Relaxed structures: P42/mnm MgF2(100) on Ia-3 Gd2O3(110)

6 cells of MgF2(100) on 1 of Gd2O3(110), with [02-1] along [1-1-1]; the film is strained by +2.2% and −4.6% in the plane and +2.1% along its normal. The learned potential PET-MAD placed the film on the substrate, for up to three pairs of terminations. DFT then relaxed up to 6 Å on each side of the interface, with the rest of the substrate held and the rest of the film rigid, and the same atoms of each slab alone.

The strained slab of P42/mnm MgF2(100) alone (96 F and 48 Mg atoms), relaxed in r2SCAN+rVV10:
144
Lattice="9.281 0 0 -3.0936 8.7502 0 0 0 32" pbc="T T F"
F 0.174 0.704 6.823
F 4.298 2.163 6.824
F -0.857 3.621 6.823
F 3.268 5.08 6.824
F -1.888 6.538 6.823
F 2.236 7.997 6.824
Mg 5.429 0.922 7.746
Mg 0.273 2.38 7.746
Mg 4.398 3.839 7.746
Mg -0.758 5.297 7.746
Mg 3.366 6.756 7.746
Mg -1.789 8.213 7.746
F 1.797 1.278 8.57
F 5.922 2.737 8.57
F 0.766 4.195 8.571
F 4.891 5.654 8.57
F -0.265 7.112 8.57
F 3.86 8.57 8.57
F 4.329 0.533 9.291
F 8.454 1.991 9.291
F 3.298 3.45 9.291
F 7.423 4.908 9.291
F 2.267 6.366 9.291
F 6.391 7.824 9.291
Mg 8.069 0.214 10.125
Mg 2.913 1.673 10.126
Mg 7.038 3.131 10.125
Mg 1.881 4.59 10.126
Mg 6.006 6.048 10.125
Mg 0.85 7.506 10.125
F 6.678 1.363 10.989
F 1.522 2.822 10.989
F 5.647 4.28 10.989
F 0.491 5.739 10.989
F 4.616 7.197 10.989
F -0.54 8.655 10.989
F -0.024 0.634 11.623
F 4.101 2.093 11.623
F -1.055 3.551 11.623
F 3.07 5.009 11.623
F -2.086 6.468 11.623
F 2.039 7.926 11.623
Mg 5.487 0.942 12.489
Mg 0.331 2.4 12.489
Mg 4.456 3.858 12.489
Mg -0.7 5.317 12.489
Mg 3.425 6.775 12.489
Mg -1.731 8.233 12.489
F 1.697 1.246 13.367
F 5.822 2.705 13.367
F 0.666 4.163 13.367
F 4.79 5.621 13.367
F -0.366 7.08 13.367
F 3.759 8.538 13.367
F 4.278 0.518 13.954
F 8.403 1.977 13.954
F 3.247 3.435 13.954
F 7.372 4.894 13.954
F 2.215 6.352 13.954
F 6.34 7.81 13.954
Mg 8.065 0.214 14.829
Mg 2.909 1.672 14.829
Mg 7.034 3.13 14.829
Mg 1.878 4.589 14.829
Mg 6.003 6.047 14.829
Mg 0.847 7.506 14.829
F 6.698 1.368 15.705
F 1.542 2.826 15.705
F 5.667 4.285 15.705
F 0.511 5.743 15.705
F 4.636 7.201 15.705
F -0.521 8.66 15.705
F -0.006 0.637 16.296
F 4.119 2.095 16.296
F -1.038 3.553 16.296
F 3.087 5.012 16.296
F -2.069 6.47 16.296
F 2.056 7.928 16.296
Mg 5.487 0.942 17.17
Mg 0.331 2.4 17.17
Mg 4.456 3.858 17.17
Mg -0.7 5.317 17.17
Mg 3.425 6.775 17.17
Mg -1.731 8.233 17.17
F 1.697 1.246 18.047
F 5.822 2.705 18.047
F 0.666 4.163 18.047
F 4.79 5.621 18.047
F -0.366 7.08 18.047
F 3.759 8.538 18.047
F 4.278 0.518 18.635
F 8.403 1.977 18.635
F 3.247 3.435 18.635
F 7.372 4.894 18.635
F 2.215 6.352 18.635
F 6.34 7.81 18.635
Mg 8.065 0.214 19.51
Mg 2.909 1.672 19.51
Mg 7.034 3.13 19.51
Mg 1.878 4.589 19.51
Mg 6.003 6.047 19.51
Mg 0.847 7.506 19.51
F 6.679 1.365 20.374
F 1.523 2.823 20.374
F 5.648 4.282 20.374
F 0.492 5.74 20.374
F 4.617 7.198 20.374
F -0.539 8.657 20.374
F -0.029 0.633 21.011
F 4.096 2.092 21.011
F -1.06 3.55 21.011
F 3.065 5.008 21.011
F -2.091 6.467 21.011
F 2.034 7.925 21.011
Mg 5.489 0.943 21.865
Mg 0.333 2.402 21.865
Mg 4.458 3.86 21.865
Mg -0.698 5.318 21.865
Mg 3.427 6.777 21.865
Mg -1.729 8.235 21.865
F 1.752 1.264 22.706
F 5.877 2.722 22.706
F 0.721 4.18 22.706
F 4.846 5.639 22.706
F -0.31 7.097 22.706
F 3.815 8.555 22.706
F 4.381 0.551 23.431
F 8.506 2.009 23.431
F 3.35 3.467 23.431
F 7.475 4.926 23.431
F 2.319 6.384 23.431
F 6.444 7.843 23.431
Mg 8.01 0.193 24.251
Mg 2.854 1.652 24.251
Mg 6.979 3.11 24.251
Mg 1.822 4.568 24.251
Mg 5.947 6.027 24.251
Mg 0.791 7.485 24.251
F 6.892 1.439 25.191
F 1.736 2.898 25.191
F 5.861 4.356 25.191
F 0.705 5.814 25.191
F 4.83 7.273 25.191
F -0.326 8.731 25.191

The interface (96 F, 40 Gd, 48 Mg and 60 O atoms), relaxed in r2SCAN+rVV10:
244
Lattice="9.281 0 0 -3.0936 8.7502 0 0 0 50.4" pbc="T T F"
O 5.227 0.868 6.618
Gd 1.771 5.185 6.689
O 3.972 5.198 6.736
O 5.501 8.121 6.657
O -0.416 5.6 6.848
Gd 4.447 2.975 6.884
Gd -1.784 7.336 6.888
Gd 7.387 1.198 7.04
O 2.098 3.131 6.962
O 6.569 3.303 7.024
Gd 4.451 6.703 8.237
O -0.764 8.646 8.216
O 2.084 6.516 8.358
O -0.491 2.303 8.509
Gd -1.507 4.33 8.474
Gd 1.518 8.736 8.538
O 6.686 6.398 8.645
Gd 1.705 2.024 8.818
O 6.862 0.111 8.883
O 4.056 2.179 8.885
Gd -1.333 7.495 10.24
O 6.68 3.291 10.281
O 4.108 5.671 10.258
Gd 7.919 1.392 10.446
O -0.475 5.331 10.37
O 2.074 3.516 10.517
Gd 1.743 5.739 10.455
O 0.865 0.794 10.618
O 0.834 7.917 10.603
Gd 4.456 3.443 10.677
Gd 7.54 4.512 12.048
O 3.95 8.743 11.967
O -2.355 6.801 12.061
O 3.833 1.873 12.192
Gd 1.547 2.188 12.286
Gd 4.641 6.563 12.286
O -0.739 2.502 12.38
O 2.355 6.324 12.511
Gd 1.741 8.613 12.524
O 5.331 4.383 12.605
Gd 7.928 0.957 13.943
O 2.238 3.554 14.014
O -0.856 5.189 14.027
O 1.01 0.875 14.109
Gd 4.447 3.007 14.18
Gd -1.741 7.382 14.18
O 5.699 1.107 14.347
O 5.177 7.485 14.334
O 0.489 7.807 14.252
Gd 1.353 5.606 14.418
O 8.271 2.14 15.85
Gd 1.353 2.325 15.837
O 5.448 4.3 15.756
O 2.605 6.7 15.981
Gd 4.641 0 16.075
Gd -1.547 4.375 16.075
O 3.582 2.05 16.169
Gd 4.835 6.426 16.312
O -2.083 6.61 16.3
O 0.739 4.45 16.394
Gd 4.835 3.144 17.732
O 1.01 1.265 17.816
O 0.489 7.643 17.803
O 5.699 0.943 17.898
Gd 7.928 1.368 17.969
Gd 1.741 5.743 17.969
O 5.177 7.875 18.041
O 7.043 3.562 18.123
O 3.95 5.196 18.135
Gd -1.741 7.794 18.207
O 0.862 4.348 19.528
Gd 4.436 0.149 19.617
O 3.847 2.431 19.674
O 6.915 6.24 19.787
Gd 1.555 2.152 19.879
Gd 4.645 6.562 19.861
O 2.37 6.894 19.937
Gd -1.327 4.223 20.046
O 8.539 1.93 20.129
O -0.879 8.712 20.125
Gd 1.809 5.362 21.509
O 5.373 0.844 21.591
O 4.143 5.266 21.686
O 5.292 7.918 21.698
Gd 4.46 3.018 21.843
O 6.717 3.421 21.84
Gd -1.779 7.369 21.802
O 2.127 3.147 21.897
O -0.451 5.498 21.888
Gd 7.57 1.233 22.134
O 2.354 0.159 22.906
O 2.145 6.579 23.317
Gd -1.428 4.341 23.425
Gd 4.396 6.79 23.434
Gd 1.445 8.699 23.446
O -0.398 2.356 23.581
Gd 1.815 2.07 23.757
O 6.629 6.174 23.843
O 4.037 2.168 23.958
O 6.759 0.172 24.121
F 4.472 5.135 25.079
F 1.833 0.331 25.486
F 1.597 4.117 25.559
F -1.46 4.421 25.686
Mg 6.306 5.928 25.841
F 5.482 7.778 25.78
F 1.516 8.403 25.753
Mg 6.443 0.474 26.071
Mg 0.245 0.515 26.549
Mg 3.208 4.966 26.466
Mg 3.344 0.778 26.642
Mg 0.131 5.017 26.59
F 7.942 1.519 27.011
F -1.293 6.344 27.096
F 4.971 1.679 27.169
F 1.716 5.996 27.253
F 1.707 1.645 27.403
F 4.835 5.849 27.375
F 3.355 8.111 27.8
F 3.278 3.699 27.894
F 0.194 3.775 28.016
F 6.464 3.793 27.973
F -2.855 8.211 28.136
F 0.214 8.261 28.088
Mg 7.903 2.799 28.736
Mg 4.938 2.896 28.737
Mg 4.857 7.17 28.804
Mg 1.794 7.27 28.768
Mg 1.755 2.833 28.894
Mg -1.316 7.213 28.865
F 6.409 1.859 29.639
F 0.243 6.253 29.621
F 0.179 1.89 29.663
F 3.358 1.919 29.659
F 3.281 6.286 29.651
F 6.431 6.276 29.689
F -1.315 4.071 30.306
F 1.775 4.094 30.329
F 4.851 4.107 30.285
F 4.844 8.442 30.311
F 1.78 8.459 30.308
F -1.312 8.462 30.35
Mg 0.224 0.642 31.167
Mg 3.317 0.642 31.167
Mg 6.411 0.642 31.167
Mg 0.224 5.017 31.167
Mg 3.317 5.017 31.167
Mg 6.411 5.017 31.167
F 1.775 1.545 32.044
F 4.868 1.545 32.044
F 7.962 1.545 32.044
F -1.319 5.92 32.044
F 1.774 5.92 32.044
F 4.868 5.92 32.044
F 0.228 3.736 32.632
F 3.322 3.736 32.632
F 6.415 3.736 32.632
F -2.866 8.111 32.632
F 0.228 8.111 32.632
F 3.322 8.111 32.632
Mg 1.772 2.83 33.507
Mg 4.866 2.83 33.507
Mg 7.959 2.83 33.507
Mg -1.322 7.205 33.507
Mg 1.772 7.205 33.507
Mg 4.866 7.205 33.507
F 0.222 1.926 34.382
F 3.316 1.926 34.382
F 6.409 1.926 34.382
F 0.222 6.301 34.382
F 3.316 6.301 34.382
F 6.409 6.301 34.382
F -1.326 4.111 34.973
F 1.767 4.111 34.973
F 4.861 4.111 34.973
F -1.326 8.486 34.973
F 1.767 8.486 34.973
F 4.861 8.486 34.973
Mg 0.224 0.642 35.847
Mg 3.317 0.642 35.847
Mg 6.411 0.642 35.847
Mg 0.224 5.017 35.847
Mg 3.317 5.017 35.847
Mg 6.411 5.017 35.847
F 1.775 1.545 36.725
F 4.868 1.545 36.725
F 7.962 1.545 36.725
F -1.319 5.92 36.725
F 1.774 5.92 36.725
F 4.868 5.92 36.725
F 0.228 3.736 37.312
F 3.322 3.736 37.312
F 6.415 3.736 37.312
F -2.866 8.111 37.312
F 0.228 8.111 37.312
F 3.322 8.111 37.312
Mg 1.772 2.83 38.188
Mg 4.866 2.83 38.188
Mg 7.959 2.83 38.188
Mg -1.322 7.205 38.188
Mg 1.772 7.205 38.188
Mg 4.866 7.205 38.188
F 0.226 1.907 39.052
F 3.319 1.907 39.052
F 6.413 1.907 39.052
F 0.226 6.282 39.052
F 3.319 6.282 39.052
F 6.413 6.282 39.052
F -1.322 4.089 39.689
F 1.772 4.089 39.689
F 4.865 4.089 39.689
F -1.322 8.464 39.689
F 1.772 8.464 39.689
F 4.865 8.464 39.689
Mg 0.225 0.644 40.543
Mg 3.318 0.644 40.543
Mg 6.412 0.644 40.543
Mg 0.225 5.019 40.543
Mg 3.318 5.019 40.543
Mg 6.412 5.019 40.543
F 1.772 1.603 41.383
F 4.866 1.603 41.383
F 7.96 1.603 41.383
F -1.321 5.978 41.383
F 1.772 5.978 41.383
F 4.866 5.978 41.383
F 0.224 3.844 42.108
F 3.318 3.844 42.108
F 6.411 3.844 42.108
F -2.87 8.219 42.108
F 0.224 8.219 42.108
F 3.318 8.219 42.108
Mg 1.771 2.771 42.928
Mg 4.865 2.771 42.928
Mg 7.958 2.771 42.928
Mg -1.322 7.146 42.928
Mg 1.771 7.146 42.928
Mg 4.865 7.146 42.928
F 0.225 2.133 43.869
F 3.318 2.133 43.869
F 6.412 2.133 43.869
F 0.225 6.508 43.869
F 3.318 6.508 43.869
F 6.412 6.508 43.869
